Relaxed point defects in BiInS3 (P21/m)

Each is one defect in a periodic cell, named by the atoms that it adds and removes. Nearby atoms may have rearranged, and its site needn't be the most stable one. Unless it was free, the lattice is the bulk crystal's, which may come from another functional.

Ta in place of one Bi atom (Bi9In10S30Ta, charge +2), loosely relaxed in r2SCAN+rVV10:
50
Lattice="-6.5329 7.7746 0.0755 6.8868 0 -9.8574 -6.1791 -3.8873 -9.7064" pbc="T T T"
S -3.037 0.996 -17.996
S -6.284 3.182 -17.777
Ta 0.807 -2.908 -16.118
Bi -5.335 0.946 -16.132
S -1.141 -2.885 -14.927
S 2.038 -1.271 -14.874
S -4.544 3.213 -14.771
S -1.099 1.027 -14.743
S -4.372 -0.934 -14.481
Bi -0.12 2.953 -13.201
Bi -0.175 -0.886 -13.138
Bi -6.751 2.872 -13.064
S -2.343 -0.97 -11.261
S 4.209 -0.984 -11.268
S 0.919 0.898 -11.285
S -2.376 2.83 -11.298
S -5.708 0.998 -11.177
S -8.908 2.979 -11.179
S -5.643 -2.886 -11.086
S -5.638 4.836 -11.147
S 0.913 4.931 -11.09
In -1.304 0.936 -9.857
In 5.188 0.976 -9.897
In -1.387 4.744 -9.942
In -7.904 1.079 -9.792
In 2.049 -0.994 -9.743
In -4.489 2.901 -9.7
In 2.064 2.968 -9.674
In -7.859 4.888 -9.732
In -4.432 -1.068 -9.622
In -11.002 2.965 -9.489
S 3.071 0.976 -8.37
S -0.161 -0.959 -8.336
S -3.467 0.935 -8.334
S -0.192 2.938 -8.347
S -3.396 4.838 -8.314
S -6.683 2.873 -8.243
S -9.919 4.838 -8.146
S -6.572 -1.178 -8.046
Bi -5.625 0.998 -6.379
Bi 0.906 0.951 -6.367
Bi -5.56 4.85 -6.283
S -1.492 0.93 -5.009
S -1.495 4.853 -5.001
S -7.955 4.867 -4.936
S -4.631 2.888 -4.728
S -4.651 6.815 -4.704
Bi -0.568 2.898 -3.427
Bi -7.049 6.809 -3.336
S -2.71 2.954 -1.351

Ta in place of one Bi atom (Bi9In10S30Ta, atomic moments summing to 1.4 μB), loosely relaxed in r2SCAN+rVV10:
50
Lattice="-6.5329 7.7746 0.0755 6.8868 0 -9.8574 -6.1791 -3.8873 -9.7064" pbc="T T T"
S -3.098 0.975 -18.008
S -6.337 3.15 -17.862
Ta 1.154 -2.846 -16.293
Bi -5.295 1.029 -16.099
S -0.931 -2.908 -15.051
S 2.202 -1.207 -14.822
S -1.089 0.947 -14.768
S -4.481 3.147 -14.679
S -4.364 -0.945 -14.498
Bi -0.146 -1.007 -13.254
Bi -6.709 2.938 -13.154
Bi -0.169 2.915 -13.207
S 4.177 -0.981 -11.258
S 0.905 0.913 -11.271
S -2.394 2.859 -11.272
S -5.631 -2.948 -11.201
S -2.317 -1.01 -11.236
S -5.681 0.985 -11.154
S -8.942 2.984 -11.064
S -5.621 4.832 -11.134
S 0.875 4.889 -11.146
In -1.314 0.955 -9.859
In 5.214 0.98 -9.897
In -1.38 4.783 -9.887
In -4.504 -0.992 -9.663
In 2.018 -0.988 -9.732
In -7.884 1.039 -9.737
In -4.5 2.91 -9.668
In 2.019 2.928 -9.71
In -7.838 4.862 -9.699
In -11.055 2.952 -9.507
S -0.216 -0.988 -8.325
S -3.438 0.994 -8.286
S 3.021 0.97 -8.346
S -0.215 2.926 -8.349
S -3.415 4.857 -8.29
S -6.707 2.915 -8.215
S -6.637 -1.131 -8.127
S -10.137 4.871 -8.029
Bi 0.898 0.979 -6.369
Bi -5.565 0.915 -6.33
Bi -5.58 4.841 -6.256
S -1.523 0.971 -4.973
S -7.963 4.823 -4.967
S -1.493 4.867 -5.003
S -4.661 2.894 -4.692
S -4.689 6.842 -4.679
Bi -0.566 2.93 -3.41
Bi -7.086 6.838 -3.316
S -2.723 2.955 -1.369

Ta in place of one Bi atom (Bi9In10S30Ta, charge -2, atomic moments summing to 1.3 μB), loosely relaxed in r2SCAN+rVV10:
50
Lattice="-6.5329 7.7746 0.0755 6.8868 0 -9.8574 -6.1791 -3.8873 -9.7064" pbc="T T T"
S -3.081 0.93 -17.984
Ta 1.245 -2.843 -16.312
Bi -5.302 1.058 -16.1
S -0.852 -2.857 -15.044
S 2.292 -1.23 -14.888
S -1.074 0.908 -14.737
S -4.442 3.128 -14.674
S -4.362 -0.919 -14.482
Bi -0.11 -1.016 -13.201
Bi -0.175 2.905 -13.218
Bi -6.671 2.951 -13.089
S -5.661 -3.021 -11.305
S -2.239 -0.979 -11.325
S 4.145 -0.954 -11.254
S -5.65 1.048 -11.22
S 0.931 0.95 -11.209
S -2.377 2.914 -11.228
S 0.884 4.867 -11.167
S -8.93 2.972 -11.077
S -5.59 4.837 -11.079
In -1.314 0.975 -9.854
In 5.242 0.981 -9.916
In -1.344 4.855 -9.82
In -4.479 -0.991 -9.684
In 2.017 -0.968 -9.683
In -7.85 1.025 -9.738
In 2.037 2.915 -9.69
In -7.853 4.873 -9.695
In -4.474 2.924 -9.624
In -11.048 2.917 -9.53
S -0.237 -0.969 -8.285
S 3.05 0.968 -8.3
S -0.191 2.922 -8.317
S -3.381 1.077 -8.217
S -6.692 2.887 -8.194
S -3.423 4.887 -8.228
S -0.148 6.998 -8.177
S -6.613 -1.199 -8.087
S -10.169 4.778 -7.969
Bi 0.905 0.992 -6.362
Bi -5.53 0.884 -6.348
Bi -5.602 4.827 -6.255
S -1.513 0.997 -4.979
S -7.994 4.724 -5
S -1.485 4.901 -4.953
S -4.658 2.883 -4.702
S -4.725 6.828 -4.649
Bi -0.539 2.933 -3.381
Bi -7.12 6.833 -3.317
S -2.717 2.953 -1.382

Ta in place of one Bi atom (Bi9In10S30Ta, charge -4), loosely relaxed in r2SCAN+rVV10:
50
Lattice="-6.5329 7.7746 0.0755 6.8868 0 -9.8574 -6.1791 -3.8873 -9.7064" pbc="T T T"
S -3.131 0.923 -17.971
Ta 1.223 -2.826 -16.325
Bi -5.36 1.118 -16.129
S -0.87 -2.85 -15.042
S 2.316 -1.284 -14.889
S -1.031 0.897 -14.778
S -4.459 3.126 -14.718
S -4.415 -0.862 -14.471
Bi -0.12 -1.017 -13.209
Bi -0.198 2.938 -13.221
Bi -6.677 2.948 -13.037
S -5.643 -3.012 -11.423
S -2.221 -0.932 -11.399
S 4.071 -0.939 -11.32
S -5.646 1.053 -11.267
S 0.921 0.979 -11.225
S -2.415 2.935 -11.224
S 0.869 4.873 -11.219
S -8.94 2.926 -11.108
S -5.571 4.852 -11.086
In 5.235 1 -9.988
In -1.324 1.002 -9.888
In -1.356 4.919 -9.823
In -4.489 -1.015 -9.723
In 1.998 -0.957 -9.679
In -7.844 0.97 -9.71
In 2.013 2.928 -9.706
In -7.875 4.867 -9.698
In -11.063 2.913 -9.563
In -4.483 2.929 -9.612
S -0.253 -0.902 -8.278
S 3.007 0.977 -8.292
S -0.218 2.92 -8.328
S -3.373 1.057 -8.25
S -6.67 2.822 -8.166
S -3.453 4.9 -8.185
S -0.161 7.055 -8.193
S -6.646 -1.212 -8.111
S -10.22 4.756 -7.95
Bi 0.886 1.021 -6.432
Bi -5.482 0.86 -6.342
Bi -5.661 4.842 -6.33
S -1.573 1.004 -5.015
S -8.064 4.713 -4.997
S -1.526 4.963 -4.928
S -4.713 2.987 -4.7
S -4.779 6.822 -4.711
Bi -0.562 2.939 -3.408
Bi -7.163 6.849 -3.371
S -2.782 2.984 -1.433

Ta in place of one Bi atom (Bi9In10S30Ta, charge -3, atomic moments summing to 0.7 μB), loosely relaxed in r2SCAN+rVV10:
50
Lattice="-6.5329 7.7746 0.0755 6.8868 0 -9.8574 -6.1791 -3.8873 -9.7064" pbc="T T T"
S -3.103 0.933 -17.967
Ta 1.238 -2.827 -16.308
Bi -5.305 1.098 -16.106
S -0.857 -2.862 -15.047
S 2.313 -1.261 -14.865
S -1.038 0.884 -14.757
S -4.447 3.135 -14.68
S -4.368 -0.924 -14.484
Bi -0.114 -1.03 -13.196
Bi -0.183 2.919 -13.22
Bi -6.673 2.94 -13.063
S -5.616 -3.032 -11.367
S -2.218 -0.972 -11.341
S 4.12 -0.989 -11.289
S 0.93 0.96 -11.214
S -5.627 1.067 -11.249
S -2.384 2.919 -11.223
S 0.879 4.864 -11.176
S -8.92 2.957 -11.066
S -5.581 4.84 -11.062
In 5.246 0.984 -9.952
In -1.312 0.985 -9.856
In -1.346 4.868 -9.82
In -4.486 -1.003 -9.695
In 2.025 -0.966 -9.677
In -7.828 0.986 -9.713
In 2.04 2.919 -9.691
In -7.853 4.861 -9.685
In -4.465 2.917 -9.61
In -11.052 2.918 -9.526
S -0.236 -0.964 -8.291
S 3.019 0.969 -8.28
S -0.196 2.931 -8.321
S -3.368 1.059 -8.221
S -6.663 2.873 -8.168
S -3.415 4.884 -8.209
S -0.152 7.019 -8.178
S -6.619 -1.22 -8.08
S -10.174 4.771 -7.944
Bi 0.9 0.998 -6.377
Bi -5.499 0.848 -6.329
Bi -5.605 4.828 -6.269
S -1.554 0.999 -4.957
S -7.995 4.727 -5.016
S -1.497 4.916 -4.929
S -4.69 2.936 -4.656
S -4.728 6.843 -4.668
Bi -0.538 2.934 -3.38
Bi -7.12 6.845 -3.324
S -2.747 2.976 -1.424

Ta in place of one Bi atom (Bi9In10S30Ta, charge -1, atomic moments summing to 0.7 μB), relaxed in r2SCAN+rVV10:
50
Lattice="-6.5329 7.7746 0.0755 6.8868 0 -9.8574 -6.1791 -3.8873 -9.7064" pbc="T T T"
S -3.089 0.971 -17.996
Ta 1.199 -2.821 -16.304
Bi -5.299 1.047 -16.08
S -0.877 -2.846 -15.064
S 2.296 -1.227 -14.888
S -1.06 0.905 -14.727
S -4.488 3.148 -14.646
S -4.355 -0.953 -14.486
Bi -0.112 -1.02 -13.191
Bi -0.164 2.898 -13.221
Bi -6.706 2.95 -13.107
S -5.669 -3.043 -11.267
S -2.246 -1.011 -11.311
S -2.385 2.873 -11.263
S 4.156 -0.986 -11.247
S 0.924 0.931 -11.225
S -5.673 1.048 -11.211
S -5.608 4.817 -11.088
S 0.869 4.887 -11.137
S -8.951 2.986 -11.046
In -1.317 0.957 -9.855
In 5.221 0.973 -9.896
In -1.376 4.787 -9.862
In -4.498 -0.975 -9.684
In 2.016 -0.975 -9.695
In -7.865 1.039 -9.739
In 2.032 2.925 -9.687
In -7.852 4.865 -9.685
In -4.48 2.919 -9.641
In -11.072 2.938 -9.504
S -0.235 -0.995 -8.307
S 3.032 0.972 -8.307
S -0.197 2.934 -8.331
S -3.405 4.88 -8.266
S -3.385 1.082 -8.227
S -6.694 2.903 -8.205
S -6.627 -1.176 -8.089
S -0.163 7.016 -8.135
S -10.152 4.808 -7.986
Bi -5.526 0.878 -6.346
Bi 0.894 0.976 -6.335
Bi -5.591 4.825 -6.233
S -1.528 0.998 -4.957
S -7.967 4.729 -5.022
S -1.486 4.866 -4.977
S -4.656 2.881 -4.682
S -4.716 6.835 -4.638
Bi -0.549 2.937 -3.383
Bi -7.126 6.832 -3.3
S -2.716 2.959 -1.37

Ta in place of one Bi atom (Bi9In10S30Ta, charge +1, atomic moments summing to 0.7 μB), loosely relaxed in r2SCAN+rVV10:
50
Lattice="-6.5329 7.7746 0.0755 6.8868 0 -9.8574 -6.1791 -3.8873 -9.7064" pbc="T T T"
S -3.067 0.964 -18.006
S -6.308 3.108 -17.81
Ta 1.177 -2.842 -16.273
Bi -5.305 0.954 -16.115
S -0.912 -2.915 -15.039
S 2.186 -1.208 -14.864
S -1.099 0.955 -14.749
S -4.484 3.143 -14.712
S -4.348 -0.969 -14.468
Bi -0.163 -0.998 -13.23
Bi -6.703 2.929 -13.166
Bi -0.149 2.906 -13.19
S 0.911 0.896 -11.251
S -2.371 2.846 -11.27
S -2.323 -1.005 -11.242
S 4.195 -0.99 -11.246
S -5.676 -2.95 -11.118
S -5.687 0.961 -11.136
S -8.953 3.012 -11.082
S -5.615 4.817 -11.135
S 0.884 4.885 -11.12
In -1.311 0.941 -9.85
In 5.19 0.964 -9.866
In -1.377 4.766 -9.87
In -7.913 1.068 -9.786
In 2.032 -1.002 -9.723
In -4.485 2.903 -9.677
In 2.043 2.919 -9.702
In -7.834 4.874 -9.713
In -4.505 -1.001 -9.643
In -11.04 2.939 -9.488
S -0.209 -0.997 -8.325
S -3.445 0.979 -8.289
S 3.059 0.959 -8.344
S -0.186 2.922 -8.327
S -3.42 4.843 -8.279
S -6.703 2.886 -8.221
S -6.613 -1.137 -8.081
S -10.126 4.867 -8.022
Bi -5.618 0.978 -6.382
Bi 0.903 0.948 -6.315
Bi -5.581 4.841 -6.229
S -1.498 0.943 -4.981
S -1.483 4.846 -5.012
S -7.969 4.815 -4.931
S -4.644 2.868 -4.708
S -4.665 6.807 -4.646
Bi -0.563 2.918 -3.407
Bi -7.08 6.808 -3.298
S -2.706 2.938 -1.363

Ta in place of one Bi atom (Bi9In10S30Ta, charge +2), loosely relaxed in HSE06:
50
Lattice="-6.5329 7.7746 0.0755 6.8868 0 -9.8574 -6.1791 -3.8873 -9.7064" pbc="T T T"
S -3.047 1.009 -18.007
S -6.28 3.213 -17.766
Ta 0.788 -2.899 -16.098
Bi -5.36 0.962 -16.131
S -1.147 -2.897 -14.917
S 2.017 -1.271 -14.875
S -4.563 3.221 -14.783
S -1.069 1.017 -14.72
S -4.404 -0.933 -14.521
Bi -0.096 2.94 -13.207
Bi -0.151 -0.887 -13.134
Bi -6.718 2.87 -13.063
S 0.913 0.882 -11.284
S -2.367 2.816 -11.279
S -2.324 -0.97 -11.249
S 4.225 -0.983 -11.237
S -5.721 1.01 -11.169
S -8.89 2.987 -11.183
S -5.65 -2.884 -11.066
S -5.642 4.831 -11.14
S 0.906 4.934 -11.077
In -1.303 0.932 -9.853
In 5.182 0.982 -9.892
In -1.393 4.73 -9.948
In -7.918 1.093 -9.8
In 2.05 -0.999 -9.741
In -4.493 2.905 -9.7
In 2.069 2.984 -9.669
In -7.85 4.887 -9.743
In -4.427 -1.078 -9.618
In -10.999 2.967 -9.489
S -3.487 0.933 -8.361
S 3.051 0.98 -8.396
S -0.186 2.939 -8.357
S -0.159 -0.958 -8.346
S -3.403 4.837 -8.332
S -6.681 2.859 -8.249
S -9.901 4.833 -8.175
S -6.564 -1.197 -8.035
Bi 0.882 0.949 -6.378
Bi -5.648 0.976 -6.385
Bi -5.59 4.843 -6.292
S -1.457 0.936 -4.979
S -1.471 4.853 -4.979
S -7.928 4.868 -4.903
S -4.661 2.891 -4.765
S -4.686 6.81 -4.741
Bi -0.537 2.909 -3.425
Bi -7.028 6.815 -3.331
S -2.701 2.959 -1.332

Ta in place of one Bi atom (Bi9In10S30Ta, charge +1, atomic moments summing to 0.7 μB), loosely relaxed in HSE06:
50
Lattice="-6.5329 7.7746 0.0755 6.8868 0 -9.8574 -6.1791 -3.8873 -9.7064" pbc="T T T"
S -3.079 0.972 -18.023
S -6.298 3.139 -17.793
Ta 1.166 -2.849 -16.291
Bi -5.325 0.963 -16.133
S -0.9 -2.926 -14.997
S 2.144 -1.204 -14.865
S -1.055 0.956 -14.734
S -4.504 3.128 -14.723
S -4.397 -0.966 -14.501
Bi -0.131 -0.999 -13.24
Bi -6.672 2.947 -13.19
Bi -0.122 2.894 -13.175
S 0.908 0.89 -11.251
S -2.37 2.817 -11.259
S -2.327 -1.006 -11.21
S 4.214 -0.996 -11.222
S -5.681 -2.939 -11.089
S -5.698 0.944 -11.105
S -5.625 4.81 -11.134
S 0.878 4.884 -11.101
S -8.954 3.02 -11.049
In -1.302 0.927 -9.851
In 5.187 0.968 -9.864
In -1.389 4.734 -9.902
In -7.922 1.075 -9.792
In 2.028 -1.005 -9.736
In -4.498 2.898 -9.683
In 2.039 2.924 -9.697
In -7.834 4.885 -9.715
In -4.503 -0.992 -9.632
In -11.038 2.953 -9.475
S 3.049 0.956 -8.373
S -0.197 -0.998 -8.334
S -3.449 0.984 -8.305
S -0.187 2.918 -8.344
S -3.424 4.839 -8.321
S -6.706 2.887 -8.228
S -6.607 -1.137 -8.072
S -10.138 4.89 -8.029
Bi -5.63 0.975 -6.405
Bi 0.884 0.947 -6.339
Bi -5.602 4.839 -6.251
S -1.444 4.841 -4.997
S -1.449 0.937 -4.949
S -7.922 4.82 -4.891
S -4.685 2.878 -4.738
S -4.701 6.808 -4.69
Bi -0.542 2.925 -3.392
Bi -7.046 6.807 -3.277
S -2.706 2.939 -1.336

Ta in place of one Bi atom (Bi9In10S30Ta, atomic moments summing to 1.4 μB), loosely relaxed in HSE06:
50
Lattice="-6.5329 7.7746 0.0755 6.8868 0 -9.8574 -6.1791 -3.8873 -9.7064" pbc="T T T"
S -3.113 0.979 -18.02
S -6.338 3.184 -17.865
Ta 1.153 -2.848 -16.297
Bi -5.319 1.042 -16.098
S -0.92 -2.918 -15.006
S 2.18 -1.171 -14.818
S -1.053 0.941 -14.757
S -4.498 3.121 -14.682
S -4.398 -0.934 -14.527
Bi -0.103 -1.008 -13.27
Bi -0.145 2.897 -13.203
Bi -6.675 2.952 -13.17
S 0.903 0.911 -11.259
S -2.387 2.847 -11.26
S -5.639 -2.95 -11.189
S -2.319 -1.01 -11.203
S 4.191 -0.983 -11.243
S -5.692 0.969 -11.119
S -5.624 4.829 -11.133
S 0.875 4.886 -11.134
S -8.948 2.984 -11.042
In -1.311 0.95 -9.857
In 5.209 0.98 -9.898
In -1.382 4.768 -9.901
In -4.501 -0.988 -9.658
In 2.02 -0.988 -9.74
In -7.899 1.042 -9.732
In -4.505 2.914 -9.67
In 2.019 2.929 -9.706
In -7.839 4.867 -9.703
In -11.056 2.96 -9.496
S 3.01 0.967 -8.359
S -0.214 2.915 -8.368
S -0.205 -0.985 -8.334
S -3.455 0.995 -8.306
S -3.419 4.861 -8.317
S -6.712 2.925 -8.236
S -6.635 -1.143 -8.145
S -10.149 4.893 -8.049
Bi 0.877 0.981 -6.378
Bi -5.58 0.901 -6.339
Bi -5.614 4.833 -6.262
S -1.482 0.97 -4.951
S -1.467 4.87 -4.981
S -7.939 4.817 -4.932
S -4.687 2.882 -4.725
S -4.716 6.84 -4.712
Bi -0.539 2.937 -3.408
Bi -7.052 6.841 -3.311
S -2.718 2.953 -1.349

Ta in place of one Bi atom (Bi9In10S30Ta, charge -1, atomic moments summing to 0.7 μB), loosely relaxed in HSE06:
50
Lattice="-6.5329 7.7746 0.0755 6.8868 0 -9.8574 -6.1791 -3.8873 -9.7064" pbc="T T T"
S -3.099 0.969 -18.01
S -6.349 3.158 -17.844
Ta 1.201 -2.82 -16.31
Bi -5.319 1.064 -16.079
S -0.852 -2.839 -15.038
S 2.287 -1.201 -14.899
S -1.026 0.897 -14.707
S -4.51 3.135 -14.649
S -4.387 -0.945 -14.516
Bi -0.083 -1.019 -13.189
Bi -0.135 2.879 -13.225
Bi -6.676 2.959 -13.104
S -5.677 -3.067 -11.27
S -2.216 -1.014 -11.302
S 4.164 -0.98 -11.224
S 0.922 0.926 -11.205
S -5.692 1.061 -11.198
S -2.379 2.864 -11.25
S -5.604 4.815 -11.088
S 0.875 4.89 -11.125
S -8.96 2.994 -11.028
In -1.318 0.954 -9.854
In 5.219 0.971 -9.897
In -1.375 4.779 -9.877
In -4.494 -0.97 -9.679
In 2.015 -0.975 -9.693
In -7.879 1.054 -9.739
In 2.027 2.925 -9.68
In -7.844 4.866 -9.692
In -4.482 2.929 -9.637
In -11.075 2.938 -9.489
S -0.237 -0.995 -8.317
S 3.023 0.969 -8.319
S -0.203 2.93 -8.343
S -3.398 4.889 -8.29
S -3.392 1.099 -8.235
S -6.703 2.906 -8.225
S -6.638 -1.199 -8.096
S -10.168 4.812 -7.997
Bi -5.535 0.846 -6.349
Bi 0.867 0.983 -6.346
Bi -5.63 4.809 -6.24
S -7.954 4.698 -5.003
S -1.453 4.868 -4.953
S -1.491 1.006 -4.935
S -4.674 2.863 -4.727
S -4.761 6.835 -4.672
Bi -0.519 2.945 -3.381
Bi -7.108 6.84 -3.287
S -2.706 2.963 -1.342

Ta in place of one Bi atom (Bi9In10S30Ta, charge -2, atomic moments summing to 1.4 μB), loosely relaxed in HSE06:
50
Lattice="-6.5329 7.7746 0.0755 6.8868 0 -9.8574 -6.1791 -3.8873 -9.7064" pbc="T T T"
S -3.061 0.919 -18.014
Ta 1.249 -2.883 -16.361
Bi -5.28 1.093 -16.065
S -0.82 -2.816 -14.977
S 2.276 -1.187 -14.863
S -1.047 0.882 -14.715
S -4.455 3.135 -14.64
S -4.372 -0.952 -14.503
Bi -0.033 -1.02 -13.205
Bi -0.153 2.873 -13.247
Bi -6.674 2.99 -13.105
S -5.689 -3.051 -11.365
S -2.195 -0.995 -11.288
S 4.154 -0.966 -11.221
S 0.953 0.985 -11.154
S -5.689 1.096 -11.211
S -2.366 2.901 -11.228
S 0.86 4.872 -11.153
S -8.941 3.007 -11.08
S -5.596 4.848 -11.061
In 5.24 0.978 -9.912
In -1.312 0.979 -9.846
In -7.876 1.069 -9.773
In -1.351 4.826 -9.835
In -4.482 -0.988 -9.704
In 2.02 -0.953 -9.668
In 2.035 2.906 -9.668
In -7.855 4.878 -9.691
In -4.476 2.942 -9.632
In -11.052 2.903 -9.527
S -0.241 -0.98 -8.292
S 3.035 0.962 -8.274
S -0.192 2.941 -8.309
S -3.404 4.892 -8.271
S -3.404 1.102 -8.236
S -6.714 2.912 -8.248
S -0.13 7.009 -8.185
S -6.623 -1.244 -8.087
S -10.19 4.766 -7.984
Bi 0.868 0.991 -6.353
Bi -5.538 0.793 -6.348
Bi -5.651 4.79 -6.242
S -7.973 4.656 -5.049
S -1.425 4.914 -4.971
S -1.502 1.042 -4.942
S -4.688 2.845 -4.726
S -4.788 6.818 -4.668
Bi -0.498 2.953 -3.377
Bi -7.129 6.856 -3.303
S -2.696 2.972 -1.352

Ta in place of one Bi atom (Bi9In10S30Ta, charge -4), relaxed in HSE06:
50
Lattice="-6.5329 7.7746 0.0755 6.8868 0 -9.8574 -6.1791 -3.8873 -9.7064" pbc="T T T"
S -3.128 0.959 -17.943
Ta 1.141 -2.569 -16.319
Bi -5.396 1.134 -16.082
S -0.945 -2.707 -15.006
S -0.78 0.907 -14.804
S -4.632 3.234 -14.698
S 2.428 -1.476 -14.616
S -4.424 -0.691 -14.383
Bi -0.093 2.932 -13.29
Bi -0.098 -0.981 -13.125
Bi -6.743 3.046 -13.082
S -2.206 -0.799 -11.582
S -5.74 1.112 -11.325
S 4.097 -0.948 -11.245
S 0.953 1.009 -11.22
S -2.413 2.95 -11.233
S -9.069 2.798 -11.052
S -5.527 4.823 -11.109
S 0.805 4.938 -11.08
In -1.311 0.982 -9.958
In 5.213 0.968 -10.047
In -4.476 -1.023 -9.797
In -1.412 4.844 -9.839
In 1.982 -0.967 -9.673
In -7.865 0.992 -9.709
In 2.024 2.96 -9.675
In -4.481 2.887 -9.645
In -7.937 4.865 -9.588
In -11.102 2.9 -9.471
S -3.304 0.984 -8.383
S -6.786 -1.297 -8.331
S 3.035 0.979 -8.331
S -0.208 2.964 -8.344
S -3.426 4.878 -8.257
S -0.142 -0.722 -8.193
S -6.506 2.506 -8.123
S -0.216 7.056 -8.148
S -10.42 4.799 -7.856
Bi 0.933 1.03 -6.478
Bi -5.256 0.45 -6.258
Bi -5.699 4.697 -6.318
S -8.028 4.598 -5.17
S -1.486 1.047 -5.07
S -1.526 4.959 -4.968
S -4.859 6.787 -4.8
S -4.658 3.235 -4.487
Bi -0.631 -0.915 -3.537
Bi -0.525 3.009 -3.443
S 0.458 0.762 -1.773
S -2.792 2.985 -1.376

Ta in place of one Bi atom (Bi9In10S30Ta, charge -3, atomic moments summing to 0.7 μB), loosely relaxed in HSE06:
50
Lattice="-6.5329 7.7746 0.0755 6.8868 0 -9.8574 -6.1791 -3.8873 -9.7064" pbc="T T T"
S -3.078 0.943 -17.953
S -6.267 3.294 -17.716
Ta 1.292 -2.601 -16.362
Bi -5.397 1.154 -16.15
S -0.786 -2.679 -14.984
S -0.727 0.866 -14.768
S -4.514 3.165 -14.698
S 2.496 -1.491 -14.459
S -4.486 -0.935 -14.502
Bi -0.047 2.901 -13.279
Bi -6.677 3.043 -13.166
Bi 0.024 -1.018 -13.102
S -2.175 -1.076 -11.36
S -5.739 1.081 -11.303
S -2.45 2.851 -11.297
S 4.093 -0.918 -11.168
S 0.957 1.015 -11.129
S -5.574 4.814 -11.05
S 0.805 4.972 -11.078
S -8.972 2.997 -10.993
In 5.23 0.99 -9.99
In -1.436 4.73 -9.965
In -1.332 0.912 -9.943
In -4.518 -1.009 -9.841
In -7.858 1.031 -9.714
In -7.796 4.825 -9.663
In 2.005 -0.962 -9.59
In -4.469 2.873 -9.628
In 2.012 2.94 -9.614
In -11.069 2.933 -9.433
S -3.322 0.991 -8.367
S -6.73 -1.302 -8.284
S -0.251 -1.005 -8.311
S -0.242 2.961 -8.348
S -3.34 4.864 -8.296
S 2.985 0.97 -8.208
S -6.643 2.834 -8.24
S -10.192 4.897 -7.994
Bi 0.795 1.031 -6.397
Bi -5.178 0.306 -6.187
Bi -5.534 4.724 -6.175
S -7.917 4.583 -5.183
S -1.626 1.053 -5.015
S -1.496 4.984 -5.025
S -4.898 6.881 -4.684
S -4.569 3.209 -4.366
Bi -0.743 -0.914 -3.485
Bi -0.597 2.972 -3.432
S 0.399 0.803 -1.78
S -2.786 2.999 -1.329
